Relaxed structures from a DFT study of these cases:
- MoCl5 adsorbed on a full inhibitor layer of acetylacetone (enol) (bound by Hacac + OH* → C5H7O2* + H2O; 2.0 per nm²) on amorphous TiO2 with 4.1 OH per nm²
- the reaction MoCl5 → MoCl4* + Cl* at a full inhibitor layer of acetylacetone (enol) (bound by Hacac + OH* → C5H7O2* + H2O; 2.0 per nm²) on amorphous TiO2 with 4.1 OH per nm²
- the reaction [C5H7O2]* + MoCl5 → Cl* + [C5H7O2]MoCl4* at a full inhibitor layer of acetylacetone (enol) (bound by Hacac + OH* → C5H7O2* + H2O; 2.0 per nm²) on amorphous TiO2 with 4.1 OH per nm²
- the reaction O-H* + MoCl5 → O-MoCl4* + HCl at a full inhibitor layer of acetylacetone (enol) (bound by Hacac + OH* → C5H7O2* + H2O; 2.0 per nm²) on amorphous TiO2 with 4.1 OH per nm²
- MoCl5 adsorbed on a full inhibitor layer of acetylacetone (enol) (bound by Hacac + OH* → C5H7O2* + H2O; 2.0 per nm²), less one molecule per cell, on amorphous TiO2 with 4.1 OH per nm²
- the reaction O-H* + MoCl5 → O-MoCl4* + HCl at a full inhibitor layer of acetylacetone (enol) (bound by Hacac + OH* → C5H7O2* + H2O; 2.0 per nm²), less one molecule per cell, on amorphous TiO2 with 4.1 OH per nm²
- the reaction MoCl5 → MoCl4* + Cl* at a full inhibitor layer of acetylacetone (enol) (bound by Hacac + OH* → C5H7O2* + H2O; 2.0 per nm²), less one molecule per cell, on amorphous TiO2 with 4.1 OH per nm²

They can include metastable forms and reference structures, such as a clean host or a free molecule. Learned potentials proposed many of the starting structures, and made any amorphous part.

A slab (C15Cl5H24MoO78Ti36, net moment 1 μB), relaxed in r2SCAN+rVV10 with the first 47 atoms held:
159
Lattice="13 0 0 -6.5 11.2583 0 0 0 27.5" pbc="T T F"
O 7.145 3.862 6
O -3.152 5.491 6.403
O 4.19 3.112 6.476
O 3.922 0.177 6.751
Ti 8.773 4.061 6.781
O -2.293 8.465 6.923
O 9.6 2.466 7.042
Ti 5.65 3.967 7.069
Ti -2.344 6.75 7.476
Ti 3.905 1.723 7.724
O 5.365 5.664 7.66
Ti -2.189 10.043 7.885
O -0.652 6.258 7.987
Ti 9.406 1.253 8.396
O 8.118 4.448 8.43
O 4.618 8.38 8.356
O 4.009 11.092 8.418
O 5.609 2.754 8.466
O 7.615 0.843 8.588
O 2.293 1.978 8.579
O -0.467 9.516 8.633
O -3.709 9.711 8.83
Ti 5.281 6.845 9.042
O 4.681 0.531 9.054
O -3.212 6.684 9.059
O 7.301 7.459 9.077
O 1.489 4.777 9.332
O 6.505 10.214 9.357
Ti 4.756 9.804 9.48
Ti 6.247 1.338 9.596
Ti 8.244 5.801 9.605
Ti 0.101 5.889 9.558
Ti -5.105 9.102 9.731
O 9.809 2.031 9.945
O 3.756 6.204 9.909
Ti 1.299 1.832 10.098
Ti 0.307 9.35 10.187
O 2.165 9.78 10.227
O -0.526 1.768 10.281
O 6.402 5.481 10.282
O 0.693 7.411 10.531
Ti 2.87 4.807 10.566
O -1.097 5.112 10.661
O 4.293 3.589 10.766
O 5.373 8.192 10.752
O -0.17 11.157 10.923
O 1.778 0.325 10.963
O 6.792 2.553 11.137
Ti 10.988 1.418 11.196
O 8.913 5.029 11.153
O -1.372 8.975 11.238
O 4.379 10.736 11.246
O 1.788 3.108 11.319
Ti 5.802 4.25 11.441
O -4.394 8.812 11.45
Ti -2.444 4.952 11.84
Ti 2.683 10.087 11.916
O 1.927 5.525 12.101
O 8.85 0.7 12.236
O 10.709 3.046 12.166
O 4.632 5.599 12.268
Ti 1.502 7.31 12.309
O 3.114 8.17 12.33
Ti -2.801 8.602 12.301
Ti 5.101 7.512 12.378
O 0.941 9.348 12.401
O -2.439 6.767 12.498
Ti 2.184 0.095 12.742
Ti 7.537 1.821 12.723
Ti -0.716 10.424 12.667
O -2.653 10.624 12.724
O 6.817 7.01 12.908
O 11.929 1.155 13.143
Ti 1.846 3.437 13.196
O 5.568 9.126 13.289
O 6.194 3.96 13.369
O 2.27 1.702 13.485
O 6.393 0.678 13.552
O -2.167 4.771 13.806
O -5.491 10.431 13.793
Ti -1.492 2.995 13.896
O 0.494 6.881 13.889
Ti 7.358 8.4 13.941
O -1.111 9.083 13.905
O 0.232 3.599 13.982
H 0.233 5.953 13.997
O -3.749 8.203 14.02
Ti 5.448 10.81 14.015
O 8.337 2.724 14.141
Ti 4.664 5.089 14.106
O 3.142 4.139 14.249
O 3.665 10.56 14.276
Ti -2.926 6.483 14.387
O 4.405 6.889 14.36
O 8.54 5.644 14.934
H 7.391 0.35 15.033
Ti 7.349 4.328 14.982
O 1.518 8.849 15.181
Ti -0.31 8.248 15.342
O 10.729 2.427 15.442
O -1.702 7.024 15.535
O 6.719 7.989 15.532
O 5.813 5.136 15.603
O 8.137 0.395 15.668
Ti 2.763 9.859 15.806
Ti 8.956 2.084 15.947
O 5.935 11.08 15.936
Ti 5.074 7.288 16.108
O 4.186 8.82 16.325
O -0.783 9.839 16.39
Cl 2.143 1.363 16.473
O 7.84 3.369 16.492
O 3.448 6.176 16.675
H -1.794 3.549 16.795
H 1.995 3.92 16.756
O 0.203 7.524 17.183
Mo -5.985 11.2 17.294
H 4.478 0.607 17.396
H 1.163 5.32 17.392
Cl -4.281 9.657 17.352
Cl -1.822 4.652 17.494
C 1.972 4.618 17.596
C 3.266 5.348 17.621
C -0.867 10.104 17.642
H 6.197 0.872 17.669
O 9.477 1.558 17.708
O 2.42 10.175 17.707
O 5.719 6.774 17.873
C 5.338 0.266 17.975
C -0.132 7.886 18.354
H 1.777 4.051 18.504
Cl -0.127 1.72 18.618
C 4.223 5.121 18.628
C -0.664 9.15 18.635
C 5.402 5.851 18.705
Cl 6.036 9.877 18.932
C 2.754 10.229 18.928
H 5.156 0.41 19.038
C 9.436 1.428 18.985
H 3.197 8.153 18.976
H 7.356 5.377 19.339
H -0.505 6.019 19.29
H 8.791 3.407 19.353
H 4.016 4.377 19.384
H 1.143 6.577 19.461
C 0.104 6.908 19.465
C 9.395 0.189 19.606
H 10.48 3.122 19.708
C 2.905 8.942 19.669
H -0.848 9.423 19.664
C 9.483 2.683 19.787
C 6.397 5.632 19.798
H 1.938 8.68 20.106
H 6.55 6.571 20.336
H -0.146 7.331 20.437
H 6.093 4.849 20.488
H 3.632 9.032 20.474
H 9.53 0.16 20.678
H 9.244 2.501 20.832

A slab (C15Cl4H23MoO78Ti36, net moment 1 μB), relaxed in r2SCAN+rVV10 with the first 47 atoms held:
157
Lattice="13 0 0 -6.5 11.2583 0 0 0 27.5" pbc="T T F"
O 7.145 3.862 6
O -3.152 5.491 6.403
O 4.19 3.112 6.476
O 3.922 0.177 6.751
Ti 8.773 4.061 6.781
O -2.293 8.465 6.923
O 9.6 2.466 7.042
Ti 5.65 3.967 7.069
Ti -2.344 6.75 7.476
Ti 3.905 1.723 7.724
O 5.365 5.664 7.66
Ti -2.189 10.043 7.885
O -0.652 6.258 7.987
Ti 9.406 1.253 8.396
O 8.118 4.448 8.43
O 4.618 8.38 8.356
O 4.009 11.092 8.418
O 5.609 2.754 8.466
O 7.615 0.843 8.588
O 2.293 1.978 8.579
O -0.467 9.516 8.633
O -3.709 9.711 8.83
Ti 5.281 6.845 9.042
O 4.681 0.531 9.054
O -3.212 6.684 9.059
O 7.301 7.459 9.077
O 1.489 4.777 9.332
O 6.505 10.214 9.357
Ti 4.756 9.804 9.48
Ti 6.247 1.338 9.596
Ti 8.244 5.801 9.605
Ti 0.101 5.889 9.558
Ti -5.105 9.102 9.731
O 9.809 2.031 9.945
O 3.756 6.204 9.909
Ti 1.299 1.832 10.098
Ti 0.307 9.35 10.187
O 2.165 9.78 10.227
O -0.526 1.768 10.281
O 6.402 5.481 10.282
O 0.693 7.411 10.531
Ti 2.87 4.807 10.566
O -1.097 5.112 10.661
O 4.293 3.589 10.766
O 5.373 8.192 10.752
O -0.17 11.157 10.923
O 1.778 0.325 10.963
O 6.789 2.553 11.138
Ti 10.989 1.419 11.198
O 8.91 5.028 11.153
O -1.37 8.977 11.241
O 4.376 10.736 11.244
O 1.787 3.109 11.319
Ti 5.8 4.254 11.444
O -4.4 8.813 11.452
Ti -2.445 4.947 11.836
Ti 2.684 10.086 11.911
O 1.934 5.526 12.101
O 8.851 0.693 12.246
O 10.707 3.043 12.167
O 4.636 5.612 12.271
Ti 1.507 7.31 12.307
O 3.117 8.174 12.334
Ti -2.807 8.6 12.297
Ti 5.106 7.524 12.383
O 0.941 9.343 12.403
O -2.441 6.769 12.487
Ti 2.192 0.098 12.742
Ti 7.53 1.812 12.72
Ti -0.714 10.411 12.67
O -2.65 10.614 12.732
O 6.821 7.022 12.915
O 11.947 1.154 13.135
Ti 1.861 3.441 13.197
O 5.574 9.144 13.285
O 6.192 3.973 13.368
O 2.29 1.705 13.482
O 6.385 0.67 13.551
O -2.154 4.778 13.793
O -5.478 10.438 13.802
Ti -1.476 3.002 13.895
O 0.507 6.872 13.892
Ti 7.364 8.412 13.946
O -1.105 9.067 13.919
O 0.255 3.608 13.986
H 0.247 5.942 13.991
O -3.74 8.208 14.022
Ti 5.461 10.823 14.027
O 8.314 2.725 14.135
Ti 4.676 5.1 14.11
O 3.157 4.148 14.252
O 3.686 10.575 14.324
Ti -2.915 6.486 14.379
O 4.415 6.905 14.371
O 8.549 5.656 14.921
H 7.391 0.356 15.041
Ti 7.36 4.336 14.983
O 1.515 8.857 15.194
Ti -0.3 8.219 15.34
O 10.723 2.421 15.394
O 6.714 8.014 15.536
O 5.825 5.137 15.606
O -1.692 6.969 15.557
O 8.137 0.405 15.675
Ti 2.752 9.876 15.833
Ti 8.985 2.096 15.926
O 5.98 11.09 15.951
Ti 5.069 7.315 16.115
O 4.174 8.836 16.367
O -0.777 9.783 16.429
Cl 2.228 1.321 16.465
O 7.899 3.407 16.493
H 2.089 3.852 16.75
O 3.461 6.183 16.687
O 0.226 7.448 17.162
H 1.211 5.246 17.341
Mo -5.932 11.204 17.299
Cl -4.26 9.624 17.354
H 4.524 0.545 17.491
C 2.03 4.566 17.576
C 3.307 5.325 17.61
O 9.528 1.543 17.669
C -0.862 10.009 17.688
O 2.39 10.196 17.736
H 6.247 0.758 17.788
O 5.744 6.778 17.867
C 5.369 0.165 18.066
C -0.161 7.76 18.33
H 1.834 4.007 18.488
Cl -0.047 1.756 18.603
C 4.283 5.079 18.592
C -0.688 9.016 18.649
C 5.457 5.817 18.667
C 9.621 1.435 18.94
C 2.79 10.252 18.94
H 3.296 8.199 19.012
Cl 6.084 9.911 18.958
H 5.181 0.277 19.132
H -0.566 5.836 19.112
H 10.58 3.308 19.213
H 7.402 5.225 19.202
H 4.102 4.306 19.325
C 0.008 6.72 19.397
H 1.052 6.41 19.46
C 9.557 0.209 19.588
H 8.869 3.279 19.622
C 9.803 2.712 19.692
C 6.491 5.549 19.712
C 2.896 8.961 19.683
H -0.899 9.25 19.683
H 1.89 8.651 19.981
H 6.733 6.479 20.23
H 6.177 4.788 20.424
H -0.331 7.074 20.369
H 9.79 0.182 20.643
H 3.518 9.05 20.57
H 10.047 2.543 20.739

A slab (C15Cl5H24MoO78Ti36, net moment 1 μB), relaxed in r2SCAN+rVV10 with the first 47 atoms held:
159
Lattice="13 0 0 -6.5 11.2583 0 0 0 27.5" pbc="T T F"
O 7.145 3.862 6
O -3.152 5.491 6.403
O 4.19 3.112 6.476
O 3.922 0.177 6.751
Ti 8.773 4.061 6.781
O -2.293 8.465 6.923
O 9.6 2.466 7.042
Ti 5.65 3.967 7.069
Ti -2.344 6.75 7.476
Ti 3.905 1.723 7.724
O 5.365 5.664 7.66
Ti -2.189 10.043 7.885
O -0.652 6.258 7.987
Ti 9.406 1.253 8.396
O 8.118 4.448 8.43
O 4.618 8.38 8.356
O 4.009 11.092 8.418
O 5.609 2.754 8.466
O 7.615 0.843 8.588
O 2.293 1.978 8.579
O -0.467 9.516 8.633
O -3.709 9.711 8.83
Ti 5.281 6.845 9.042
O 4.681 0.531 9.054
O -3.212 6.684 9.059
O 7.301 7.459 9.077
O 1.489 4.777 9.332
O 6.505 10.214 9.357
Ti 4.756 9.804 9.48
Ti 6.247 1.338 9.596
Ti 8.244 5.801 9.605
Ti 0.101 5.889 9.558
Ti -5.105 9.102 9.731
O 9.809 2.031 9.945
O 3.756 6.204 9.909
Ti 1.299 1.832 10.098
Ti 0.307 9.35 10.187
O 2.165 9.78 10.227
O -0.526 1.768 10.281
O 6.402 5.481 10.282
O 0.693 7.411 10.531
Ti 2.87 4.807 10.566
O -1.097 5.112 10.661
O 4.293 3.589 10.766
O 5.373 8.192 10.752
O -0.17 11.157 10.923
O 1.778 0.325 10.963
O 6.842 2.585 10.997
Ti 10.983 1.474 11.223
O 8.965 5.078 11.16
O 1.832 3.077 11.339
Ti 5.796 4.211 11.393
O -4.348 8.71 11.385
O -1.385 8.973 11.351
O 4.464 10.718 11.353
Ti -2.423 4.996 11.885
Ti 2.616 10.272 11.965
O 10.813 3.13 12.142
O 1.977 5.465 12.127
O 8.803 0.8 12.189
Ti 1.561 7.307 12.301
Ti 5.125 7.421 12.305
O 3.209 7.924 12.339
Ti -2.875 8.586 12.361
O 0.988 9.308 12.441
O 4.765 5.544 12.518
Ti 2.172 0.155 12.745
Ti 7.356 1.935 12.717
O 6.995 6.693 12.69
O -2.322 6.769 12.658
Ti -0.717 10.369 12.716
O -2.729 10.504 12.86
O 6.065 3.523 13.147
O 11.729 1.195 13.165
Ti 1.962 3.488 13.202
O 6.31 0.697 13.485
O 2.334 1.749 13.55
O -5.737 10.65 13.536
O 5.744 8.634 13.572
Ti 5.421 10.627 13.597
O 3.483 10.092 13.735
Ti -1.401 2.995 13.912
O 0.294 3.676 13.891
O -2.334 4.684 13.944
O 8.366 2.803 14.015
O 0.722 6.967 14.022
O -3.961 8.035 14.046
O -1.011 9.157 14.095
Ti 5.047 4.653 14.243
H 0.529 6.034 14.203
Ti 7.252 7.418 14.207
O 3.326 4.132 14.295
Ti -2.894 6.441 14.486
H 8.822 1.114 14.667
O 8.333 5.767 15.021
O 5.571 6.407 14.973
Ti 7.911 3.956 15.372
Ti -0.161 8.269 15.44
O 1.505 9.183 15.435
O 5.103 10.818 15.405
O 9.003 0.64 15.498
O -1.641 6.999 15.547
Ti 3.082 9.931 15.539
O 11.185 2.449 15.616
O 6.169 3.906 15.617
H 5.807 10.932 16.088
O 6.865 8.304 16.286
O 3.995 8.46 16.252
Cl -3.556 10.035 16.335
H 2.768 3.093 16.575
Ti 5.119 7.139 16.631
Ti 9.953 1.783 16.713
O 8.76 3.119 16.795
H 1.665 4.438 16.889
O -0.693 9.456 16.879
O 3.734 5.818 16.959
O 0.475 7.056 17.013
C 2.471 3.843 17.315
O 3.222 11.028 17.517
C 3.658 4.699 17.607
Mo -5.176 9.079 17.6
Cl 0.374 0.052 17.657
O 6.227 5.816 17.694
Cl -3.879 7.181 17.947
C -0.847 9.328 18.143
H 2.136 3.307 18.203
C 0.04 7.048 18.204
H 2.664 8.636 18.231
O 10.805 2.016 18.434
C 4.645 4.285 18.489
C 5.92 4.873 18.484
H -0.11 4.952 18.506
H -2.173 10.957 18.462
H 6.027 0.073 18.691
C 3.287 10.616 18.739
H 7.847 4.041 18.779
C -0.61 8.135 18.811
Cl 5.663 8.323 18.825
C -1.239 10.571 18.873
C 0.306 5.82 19.022
H 4.478 3.397 19.081
H 1.383 5.664 19.109
C 2.606 9.337 19.063
H 1.546 9.563 19.222
C 7.004 4.381 19.385
C 10.968 1.353 19.523
C 10.404 0.104 19.743
Cl -4.561 9.629 19.811
H -0.865 8.07 19.858
H -1.354 10.4 19.94
H 6.664 3.579 20.037
H 7.361 5.226 19.979
H -0.129 5.895 20.017
H 3.001 8.888 19.97
H -0.146 1.979 20.186
C 11.823 2.013 20.549
H -1.457 3.062 20.651
H 4.018 10.906 20.714
H 11.775 1.507 21.511

A slab (C15Cl5H24MoO78Ti36, net moment 1 μB), relaxed in r2SCAN+rVV10 with the first 47 atoms held:
159
Lattice="13 0 0 -6.5 11.2583 0 0 0 27.5" pbc="T T F"
O 7.145 3.862 6
O -3.152 5.491 6.403
O 4.19 3.112 6.476
O 3.922 0.177 6.751
Ti 8.773 4.061 6.781
O -2.293 8.465 6.923
O 9.6 2.466 7.042
Ti 5.65 3.967 7.069
Ti -2.344 6.75 7.476
Ti 3.905 1.723 7.724
O 5.365 5.664 7.66
Ti -2.189 10.043 7.885
O -0.652 6.258 7.987
Ti 9.406 1.253 8.396
O 8.118 4.448 8.43
O 4.618 8.38 8.356
O 4.009 11.092 8.418
O 5.609 2.754 8.466
O 7.615 0.843 8.588
O 2.293 1.978 8.579
O -0.467 9.516 8.633
O -3.709 9.711 8.83
Ti 5.281 6.845 9.042
O 4.681 0.531 9.054
O -3.212 6.684 9.059
O 7.301 7.459 9.077
O 1.489 4.777 9.332
O 6.505 10.214 9.357
Ti 4.756 9.804 9.48
Ti 6.247 1.338 9.596
Ti 8.244 5.801 9.605
Ti 0.101 5.889 9.558
Ti -5.105 9.102 9.731
O 9.809 2.031 9.945
O 3.756 6.204 9.909
Ti 1.299 1.832 10.098
Ti 0.307 9.35 10.187
O 2.165 9.78 10.227
O -0.526 1.768 10.281
O 6.402 5.481 10.282
O 0.693 7.411 10.531
Ti 2.87 4.807 10.566
O -1.097 5.112 10.661
O 4.293 3.589 10.766
O 5.373 8.192 10.752
O -0.17 11.157 10.923
O 1.778 0.325 10.963
O 6.844 2.586 10.996
Ti 10.983 1.475 11.224
O 8.967 5.079 11.16
O 1.832 3.076 11.339
Ti 5.796 4.211 11.392
O -4.348 8.709 11.384
O -1.385 8.972 11.352
O 4.464 10.718 11.351
Ti -2.422 4.997 11.886
Ti 2.617 10.272 11.965
O 10.814 3.131 12.143
O 1.977 5.464 12.127
O 8.805 0.8 12.188
Ti 1.56 7.307 12.303
Ti 5.125 7.421 12.305
O 3.208 7.924 12.34
Ti -2.875 8.586 12.362
O 0.988 9.309 12.442
O 4.764 5.542 12.518
Ti 2.171 0.154 12.745
Ti 7.358 1.935 12.716
O 6.992 6.691 12.69
O -2.321 6.769 12.66
Ti -0.716 10.369 12.717
O -2.73 10.505 12.859
O 6.069 3.523 13.145
O 11.729 1.194 13.166
Ti 1.961 3.488 13.199
O 6.311 0.698 13.484
O -5.736 10.647 13.535
O 2.33 1.748 13.55
O 5.742 8.632 13.574
Ti 5.422 10.627 13.6
O 3.485 10.094 13.733
Ti -1.399 2.995 13.913
O 0.295 3.678 13.891
O -2.333 4.684 13.947
O 8.369 2.802 14.013
O 0.724 6.971 14.024
O -3.964 8.033 14.044
O -1.013 9.16 14.097
Ti 5.048 4.65 14.241
H 0.525 6.039 14.205
Ti 7.25 7.415 14.209
O 3.329 4.127 14.291
Ti -2.895 6.441 14.489
H 8.829 1.118 14.664
O 8.331 5.765 15.02
O 5.567 6.401 14.975
Ti 7.915 3.954 15.372
Ti -0.163 8.275 15.445
O 1.502 9.188 15.432
O 5.106 10.816 15.409
O 9.009 0.642 15.494
O -1.643 7.006 15.548
Ti 3.081 9.932 15.537
O 11.191 2.449 15.617
O 6.174 3.902 15.615
H 5.81 10.921 16.093
O 6.857 8.29 16.288
O 3.989 8.458 16.25
Cl -3.551 9.997 16.348
H 2.689 3.105 16.527
Ti 5.101 7.127 16.631
Ti 9.958 1.781 16.713
O 8.768 3.119 16.795
H 1.606 4.467 16.835
O 3.694 5.818 16.931
O -0.684 9.468 16.884
O 0.467 7.064 17.016
C 2.399 3.859 17.265
O 3.218 11.025 17.514
C 3.598 4.694 17.569
Mo -5.181 9.051 17.607
Cl 0.38 0.03 17.665
O 6.174 5.792 17.704
Cl -3.906 7.134 17.947
H 2.048 3.326 18.149
C -0.858 9.333 18.145
C 0.016 7.049 18.203
H 2.655 8.632 18.223
O 10.811 2.005 18.435
C 4.574 4.256 18.45
C 5.853 4.833 18.47
H -0.153 4.953 18.488
H -2.172 10.974 18.458
H 6.029 0.069 18.715
C 3.278 10.61 18.736
H 7.761 3.955 18.754
C -0.64 8.133 18.807
Cl 5.65 8.307 18.826
C -1.249 10.574 18.879
H 4.392 3.359 19.026
C 0.267 5.813 19.013
H 1.343 5.646 19.102
C 2.592 9.333 19.054
H 1.531 9.559 19.207
C 6.927 4.309 19.364
C 10.967 1.341 19.524
C 10.395 0.095 19.742
Cl -4.561 9.59 19.818
H -0.91 8.062 19.851
H -1.379 10.396 19.943
H 6.571 3.508 20.009
H 7.306 5.14 19.965
H -0.171 5.884 20.006
H 2.98 8.883 19.964
H -0.138 1.918 20.202
C 11.828 1.991 20.551
H -1.421 3.049 20.634
H 4.004 10.896 20.713
H 11.753 1.501 21.519

A slab (C15Cl5H24MoO78Ti36, net moment 1 μB), relaxed in r2SCAN+rVV10 with the first 47 atoms held:
159
Lattice="13 0 0 -6.5 11.2583 0 0 0 27.5" pbc="T T F"
O 7.145 3.862 6
O -3.152 5.491 6.403
O 4.19 3.112 6.476
O 3.922 0.177 6.751
Ti 8.773 4.061 6.781
O -2.293 8.465 6.923
O 9.6 2.466 7.042
Ti 5.65 3.967 7.069
Ti -2.344 6.75 7.476
Ti 3.905 1.723 7.724
O 5.365 5.664 7.66
Ti -2.189 10.043 7.885
O -0.652 6.258 7.987
Ti 9.406 1.253 8.396
O 8.118 4.448 8.43
O 4.618 8.38 8.356
O 4.009 11.092 8.418
O 5.609 2.754 8.466
O 7.615 0.843 8.588
O 2.293 1.978 8.579
O -0.467 9.516 8.633
O -3.709 9.711 8.83
Ti 5.281 6.845 9.042
O 4.681 0.531 9.054
O -3.212 6.684 9.059
O 7.301 7.459 9.077
O 1.489 4.777 9.332
O 6.505 10.214 9.357
Ti 4.756 9.804 9.48
Ti 6.247 1.338 9.596
Ti 8.244 5.801 9.605
Ti 0.101 5.889 9.558
Ti -5.105 9.102 9.731
O 9.809 2.031 9.945
O 3.756 6.204 9.909
Ti 1.299 1.832 10.098
Ti 0.307 9.35 10.187
O 2.165 9.78 10.227
O -0.526 1.768 10.281
O 6.402 5.481 10.282
O 0.693 7.411 10.531
Ti 2.87 4.807 10.566
O -1.097 5.112 10.661
O 4.293 3.589 10.766
O 5.373 8.192 10.752
O -0.17 11.157 10.923
O 1.778 0.325 10.963
O 6.79 2.557 11.123
Ti 10.979 1.424 11.204
O 8.885 5.026 11.152
O -1.396 9 11.226
O 1.809 3.085 11.339
O 4.393 10.73 11.258
Ti 5.81 4.236 11.424
O -4.419 8.847 11.467
Ti -2.458 4.958 11.819
Ti 2.681 10.117 11.965
O 10.695 3.068 12.145
O 1.932 5.511 12.098
O 8.84 0.745 12.172
O 4.631 5.574 12.291
Ti 1.497 7.297 12.301
Ti 5.06 7.501 12.346
O 3.108 8.112 12.301
Ti -2.805 8.625 12.305
O 0.936 9.345 12.407
O -2.475 6.792 12.46
Ti 2.138 0.056 12.74
Ti 7.538 1.842 12.725
Ti -0.713 10.422 12.658
O -2.669 10.647 12.754
O 6.79 6.962 12.914
O 11.838 1.183 13.154
Ti 1.855 3.382 13.206
O 6.203 3.902 13.36
O 5.51 9.009 13.355
O 6.425 0.662 13.557
O 2.178 1.639 13.563
O -5.604 10.399 13.728
O -2.141 4.81 13.751
Ti -1.481 3.026 13.881
O 0.536 6.875 13.921
Ti 7.317 8.357 13.92
O -1.155 9.029 13.851
O 3.468 10.354 13.942
O 0.257 3.63 13.975
H 0.256 5.949 14.006
O -3.781 8.212 14.03
Ti 5.335 10.78 13.951
O 8.361 2.731 14.135
Ti 4.695 5.008 14.088
O 3.194 4.046 14.264
Ti -2.928 6.493 14.35
O 4.303 6.78 14.473
O 8.541 5.624 14.841
H 7.529 0.409 14.975
Ti 7.388 4.298 14.965
O 1.38 8.976 15.22
Ti -0.37 8.225 15.322
O 10.749 2.58 15.433
O -1.69 6.914 15.533
O 8.274 0.438 15.613
O 5.844 5.127 15.595
O 6.71 7.931 15.553
Ti 2.777 9.884 15.667
O 5.362 11.055 15.753
Ti 9.056 2.135 15.983
Ti 5.097 7.229 16.076
O 4.091 8.688 16.227
H 5.632 10.338 16.347
O -1.203 9.602 16.427
O 7.902 3.403 16.5
H 2.353 4.013 16.501
O 0.24 7.473 17.139
H 1.762 5.528 17.197
C 2.334 4.626 17.409
O 4.168 6.114 17.438
H -3.591 10.372 17.498
H 4.194 0.314 17.57
C -1.657 9.551 17.629
O 2.511 10.222 17.614
O 9.654 1.564 17.68
C 3.747 4.967 17.759
Cl 8.996 6.688 17.821
C -2.64 10.618 17.981
H -1.042 2.649 18.241
H 1.861 4.036 18.195
C -0.369 7.561 18.25
C 4.537 3.982 18.391
Cl 6.143 8.242 18.505
C -1.304 8.566 18.541
C 10.466 1.218 18.617
H 4.061 3.028 18.571
O 6.534 5.187 18.676
C 3.144 10.154 18.71
C 5.852 4.091 18.795
H -0.453 5.566 18.921
H 3.07 8.046 18.87
H 7.549 2.835 18.982
C 11.378 2.293 19.098
H -2.806 10.689 19.054
C 3.957 11.207 19.174
H 5.991 2.025 19.32
C -0.063 6.522 19.283
C 6.56 2.946 19.429
H 1.016 6.413 19.405
H 10.784 3.14 19.455
H -1.766 8.578 19.517
C 2.959 8.915 19.521
Mo 7.516 6.587 19.59
H -0.955 1.948 19.885
H 1.931 8.918 19.897
H 4.583 11.025 20.036
H -0.528 6.745 20.241
H 3.652 8.845 20.356
H 6.706 3.166 20.49
Cl 8.924 5.043 20.639
Cl -4.499 8.29 20.759
Cl 5.87 6.295 21.243
